Relaxed structures from a DFT study of interstitial O in amorphous In-Ga oxide (In:Ga = 1:2)

They can include metastable forms and reference structures, such as a clean host or a free molecule. Learned potentials proposed many of the starting structures, and made any amorphous part.

A periodic cell (Ga48In24O109, charge -2), relaxed in HSE06:
181
Lattice="13.0356 0 0 0 13.0356 0 0 0 13.0356" pbc="T T T"
Ga 10.926 0.437 0.093
O 3.827 2.775 0.156
O 6.488 4.588 0.245
O 1.185 6.393 0.174
O 11.431 2.164 0.404
O 6.229 8.67 0.359
O 4.349 10.816 0.397
Ga 13.025 3.088 0.551
O 3.966 5.649 0.695
O 8.85 8.249 0.715
Ga 10.006 9.762 0.793
In 2.81 1.054 0.954
Ga 4.822 4.058 0.993
O 3.354 8.443 0.986
Ga 8.025 4.045 1.214
In 2.41 10.384 1.264
In 5.68 12.158 1.281
O 7.333 2.3 1.407
O 0.538 9.37 1.433
In 10.389 6.825 1.501
O 10.966 12.59 1.713
O 1.533 12.48 1.779
O 0.946 3.926 1.873
Ga 0.951 5.798 1.88
In 7.411 9.191 2.023
O 8.978 10.653 2.031
O 9.123 5.244 2.051
O 10.973 8.76 2.114
In 4.154 7.035 2.248
O 4.366 0.327 2.29
O 12.262 6.137 2.366
O 7.609 12.969 2.512
Ga 9.377 12.331 2.677
O 4.8 3.7 2.788
O 6.131 10.729 2.763
In 12.789 12.789 2.834
O 2.272 1.78 2.958
O 2.333 6.245 3.025
Ga 12.529 9.197 2.952
O 12.493 1.78 3.101
O 5.917 6.135 3.057
Ga 7.752 1.795 3.171
O 3.015 10.664 3.26
O 7.571 3.741 3.444
Ga 0.92 2.979 3.482
O 9.571 1.542 3.56
In 2.804 12.681 3.593
O 4.908 8.372 3.653
O 12.562 10.902 3.716
Ga 4.64 10.117 3.769
O 7.811 8.311 3.858
Ga 8.848 5.122 3.964
O 10.028 6.676 4.044
Ga 5.969 4.563 4.084
In 3.866 2.479 4.194
Ga 11.111 2.513 4.168
In 12.057 6.134 4.439
O 12.968 8.08 4.352
In 6.945 11.98 4.378
O 12.581 3.89 4.474
Ga 6.293 7.36 4.46
O 9.334 12.138 4.523
Ga 2.651 5.576 4.729
O 7.136 0.981 4.821
O 2.214 3.748 4.771
O 0.993 12.807 4.804
O 10.012 3.955 4.853
Ga 9.357 8.197 4.885
O 3.518 0.693 5.24
O 7.367 5.783 5.171
O 5.168 11.081 5.229
O 4.292 6.009 5.315
O 5.39 3.302 5.356
O 10.483 9.561 5.43
Ga 0.367 11.151 5.354
Ga 9.231 0.784 5.522
O 1.131 6.105 5.635
O 11.065 1.307 5.658
O 7.627 10.479 5.673
O 1.592 9.874 5.765
Ga 1.042 8.018 5.92
Ga 9.363 10.925 6.095
O 5.953 8.142 6.2
Ga 1.948 0.759 6.325
In 0.359 4.197 6.403
O 11.642 5.622 6.417
O 0.621 2.002 6.604
In 6.477 2.076 6.6
O 8.568 2.264 6.551
O 9.04 7.514 6.604
O 2.893 8.03 6.633
Ga 6.073 9.996 6.6
Ga 9.759 3.634 6.692
Ga 4.494 7.1 6.895
O 12.363 11.197 6.862
O 9.197 12.563 6.989
Ga 7.558 6.252 7.077
Ga 12.01 1.45 7.224
Ga 2.787 9.828 7.214
O 12.723 8.219 7.25
Ga 11.493 9.606 7.309
O 2.095 12.158 7.279
Ga 10.382 6.445 7.402
O 6.155 0.199 7.485
O 9.025 5.096 7.52
O 3.236 1.54 7.596
O 5.772 5.797 7.576
O 4.493 10.527 7.641
O 11.277 3.141 7.686
In 4.156 12.694 7.763
O 9.751 9.97 7.855
O 7.059 10.243 8.293
O 0.741 4.429 8.353
O 6.196 3.039 8.487
In 7.87 12.53 8.56
O 12.142 0.386 8.708
O 3.397 4.409 8.665
O 7.559 7.338 8.688
Ga 8.432 8.968 8.674
In 0.527 11.483 8.664
O 4.559 7.979 8.754
Ga 5.236 4.583 8.863
O 1.965 9.765 8.868
Ga 2.972 2.607 8.986
O 10.912 7.05 9.027
O 8.684 1.395 9.313
O 1.928 7.129 9.294
O 12.119 9.95 9.28
In 12.967 7.835 9.373
In 12.049 4.105 9.485
Ga 1.865 5.314 9.578
Ga 5.999 7.355 9.733
In 5.468 10.544 9.732
Ga 7.542 2.749 9.784
O 4.221 12.341 9.816
Ga 3.082 8.463 9.883
In 10.496 0.683 10.041
O 1.522 2.592 10.149
O 9.416 11.905 10.154
O 7.85 4.433 10.252
O 6.786 12.141 10.332
O 1.391 12.442 10.252
O 5.489 5.677 10.395
O 0.037 5.753 10.374
O 9.18 8.732 10.401
O 4.086 2.365 10.457
O 10.424 4.655 10.608
In 10.569 10.256 10.64
O 11.622 2.388 10.694
In 9.71 6.572 10.74
O 6.32 8.877 10.764
In 0.364 1.053 10.937
O 3.797 10.019 10.92
In 5.17 0.664 11.15
Ga 2.763 11.636 11.243
O 6.746 2.054 11.318
O 2.549 4.845 11.298
O 3.692 7.645 11.514
O 0.042 8.166 11.468
Ga 6.889 5.179 11.564
O 11.789 12.894 11.62
Ga 2.765 3.021 11.651
O 7.849 6.754 11.67
Ga 8.073 12.019 11.696
Ga 10.701 3.527 12.083
Ga 12.675 6.297 12.104
Ga 7.679 8.61 12.114
O 3.439 0.063 12.246
O 9.185 0.434 12.415
Ga 2.881 6.299 12.414
O 8.495 10.384 12.378
O 1.546 10.663 12.377
O 10.926 6.802 12.512
O 11.328 10.157 12.579
O 1.27 2.034 12.713
O 12.232 4.466 12.704
Ga 4.51 9.071 12.654
Ga 0.09 9.551 12.657
O 6.665 12.967 12.746
Ga 7.805 1.66 12.78
O 8.989 3.304 12.776
